Relaxed surfaces of AlCr3 (P4/mmm)

Miller indices refer to the conventional cell with roughly a = 3.0 Å, c = 6.0 Å. A slab's termination, or an adsorbate's site, needn't be the most stable one. Unless it was free, the lattice is the bulk crystal's, which may come from another functional.

A (001) slab (2 Al and 6 Cr atoms, net moment 6 μB), relaxed in RPBE with the first 5 atoms held:
8
Lattice="2.9855 0 0 0 2.9855 0 0 0 24.637" pbc="T T F"
Cr 1.493 1.493 5.842
Cr 0 0 7.306
Cr 1.493 1.493 8.687
Al 0 0 10.275
Cr 1.493 1.493 11.862
Cr 0 0 13.233
Cr 1.493 1.493 14.686
Al 0 0 16.118

A (001) slab with C added as an adsorbate (8 Al, 1 C and 24 Cr atoms, net moment 21.5 μB), relaxed in RPBE with the first 20 atoms held:
33
Lattice="5.9711 0 0 0 5.9711 0 0 0 24.637" pbc="T T F"
Al 0 0 6.003
Al 2.986 0 6.003
Al 0 2.986 6.003
Al 2.986 2.986 6.003
Cr 1.493 1.493 7.436
Cr 4.478 1.493 7.436
Cr 1.493 4.478 7.436
Cr 4.478 4.478 7.436
Cr 0 0 8.876
Cr 2.986 0 8.876
Cr 0 2.986 8.876
Cr 2.986 2.986 8.876
Cr 1.493 1.493 10.275
Cr 4.478 1.493 10.275
Cr 1.493 4.478 10.275
Cr 4.478 4.478 10.275
Al 0 0 11.862
Al 2.986 0 11.862
Al 0 2.986 11.862
Al 2.986 2.986 11.862
Cr 1.502 1.502 13.454
Cr 4.469 1.502 13.454
Cr 1.502 4.469 13.454
Cr 4.469 4.469 13.454
Cr 0 0 14.654
Cr 2.986 0 14.828
Cr 0 2.986 14.828
Cr 2.985 2.985 14.853
Cr 1.423 1.423 16.32
Cr 4.548 1.423 16.32
Cr 1.423 4.548 16.32
Cr 4.548 4.548 16.32
C 5.97 5.97 16.763

A (001) slab with O added as an adsorbate (8 Al, 24 Cr and 1 O atoms, net moment 23.6 μB), relaxed in RPBE with the first 20 atoms held:
33
Lattice="5.9711 0 0 0 5.9711 0 0 0 24.637" pbc="T T F"
Al 0 0 6.003
Al 2.986 0 6.003
Al 0 2.986 6.003
Al 2.986 2.986 6.003
Cr 1.493 1.493 7.436
Cr 4.478 1.493 7.436
Cr 1.493 4.478 7.436
Cr 4.478 4.478 7.436
Cr 0 0 8.876
Cr 2.986 0 8.876
Cr 0 2.986 8.876
Cr 2.986 2.986 8.876
Cr 1.493 1.493 10.275
Cr 4.478 1.493 10.275
Cr 1.493 4.478 10.275
Cr 4.478 4.478 10.275
Al 0 0 11.862
Al 2.986 0 11.862
Al 0 2.986 11.862
Al 2.986 2.986 11.862
Cr 1.495 1.495 13.45
Cr 4.476 1.495 13.45
Cr 1.495 4.476 13.45
Cr 4.476 4.476 13.45
Cr 0 0 14.731
Cr 2.986 0 14.807
Cr 0 2.986 14.807
Cr 2.986 2.986 14.823
Cr 1.485 1.485 16.348
Cr 4.486 1.485 16.348
Cr 1.485 4.486 16.348
Cr 4.486 4.486 16.348
O 0 0 16.723

A (001) slab (8 Al and 24 Cr atoms, net moment 23.8 μB), relaxed in RPBE with the first 20 atoms held:
32
Lattice="5.9711 0 0 0 5.9711 0 0 0 24.637" pbc="T T F"
Al 0 0 6.003
Al 2.986 0 6.003
Al 0 2.986 6.003
Al 2.986 2.986 6.003
Cr 1.493 1.493 7.436
Cr 4.478 1.493 7.436
Cr 1.493 4.478 7.436
Cr 4.478 4.478 7.436
Cr 0 0 8.876
Cr 2.986 0 8.876
Cr 0 2.986 8.876
Cr 2.986 2.986 8.876
Cr 1.493 1.493 10.275
Cr 4.478 1.493 10.275
Cr 1.493 4.478 10.275
Cr 4.478 4.478 10.275
Al 0 0 11.862
Al 2.986 0 11.862
Al 0 2.986 11.862
Al 2.986 2.986 11.862
Cr 1.492 1.492 13.452
Cr 4.479 1.492 13.452
Cr 1.492 4.479 13.452
Cr 4.479 4.479 13.452
Cr 0 0 14.835
Cr 2.986 0 14.834
Cr 0 2.986 14.834
Cr 2.986 2.986 14.833
Cr 1.494 1.494 16.301
Cr 4.477 1.494 16.301
Cr 1.494 4.477 16.301
Cr 4.477 4.477 16.301
